Cs2RhI5 (P4/mmm)

Cs2RhI5 was built from Cs2RhCl5 (P4/mmm; itself a constructed crystal) by replacing Cl by I.

Structure relaxed by r2SCAN in the program VASP. Relaxed separately: PBEsol (GPAW) and the machine-learned potential SevenNet-0.

Computing times, on virtual CPUs of a shared Intel Xeon server
Method | k-points | One run
r2SCAN (VASP) | 5×5×8 | not given
r2SCAN (GPAW) | 5×5×8 | 2.7 min on 8 CPUs
PBEsol (GPAW) | 5×5×8 | 2.4 min on 4 CPUs
SCAN+rVV10 (VASP) | 5×5×8 | not given
revTPSS (VASP) | 5×5×8 | not given
M06-SX (VASP) | 3×3×4 | not given
SevenNet-0 | n/a | under 1 s on 1 CPU
PBEsol+DMFT (w2dynamics) | 6×4×4 | not given
One run is the wall time to compute the 8-atom cell from scratch, at fixed geometry with those k-points, plus any analysis of its bands, orbitals and charges, which differs between methods. DMFT's k-points and times are for primitive cells, which can have fewer atoms, and one run covers its bands and all the iterations of its loop.

A machine-learned potential finds that this structure, once disturbed, distorts and gains at least 6 meV per atom. The formation energy's elemental references include the I2 molecule. The density of states is a broadened average over interpolated bands, and can be 20% or more from the value at the Fermi level itself.

Property | r2SCAN | PBEsol | SevenNet-0
Formation energy (eV/atom) | −1.159 | −1.064 | −1.060
Volume per atom (Å³) | 45.92 | 42.94 | 48.89
Bulk modulus (GPa) | n/a | n/a | 6
Density of states at E_F (states/eV per atom) | 1.04 | 0.99 | n/a

It has no band gap in r2SCAN, and the states at the Fermi level are mainly I p and Rh d. With 7×7×10 k-points in place of 5×5×8, r2SCAN gives a density of states at E_F of 0.95 states/eV per atom. AM05 in the program VASP disagrees on the density of states at E_F, giving 1.33 states/eV per atom. The hybrid HSE06 in the program VASP has no result, as it failed a test of convergence. Dynamical mean-field theory (PBEsol+DMFT in w2dynamics; U = 4.5 eV and J = 0.67 eV on Rh d; a static U of 3 eV on I p) describes the paramagnet at 600 K. Such results depend on U and J, and some true Mott insulators stay metals. The paramagnet is a Fermi liquid. It has a mass enhancement of 1.2 and no large unscreened d moment.

At 0 K, SevenNet-0 finds it unstable, with imaginary vibration at the zone centre (down to 68i cm⁻¹).

The crystal is tetragonal (P4/mmm). Its primitive cell in JSON:
{"lattice_angstrom": [[8.119, 0.0, 0.0], [0.0, 8.119, 0.0], [0.0, 0.0, 5.5735]], "species": ["I", "I", "I", "I", "I", "Rh", "Cs", "Cs"], "fractional": [[0.0, 0.0, 0.5], [0.235, 0.235, 0.0], [0.765, 0.765, 0.0], [0.765, 0.235, 0.0], [0.235, 0.765, 0.0], [0.0, 0.0, 0.0], [0.0, 0.5, 0.5], [0.5, 0.0, 0.5]]}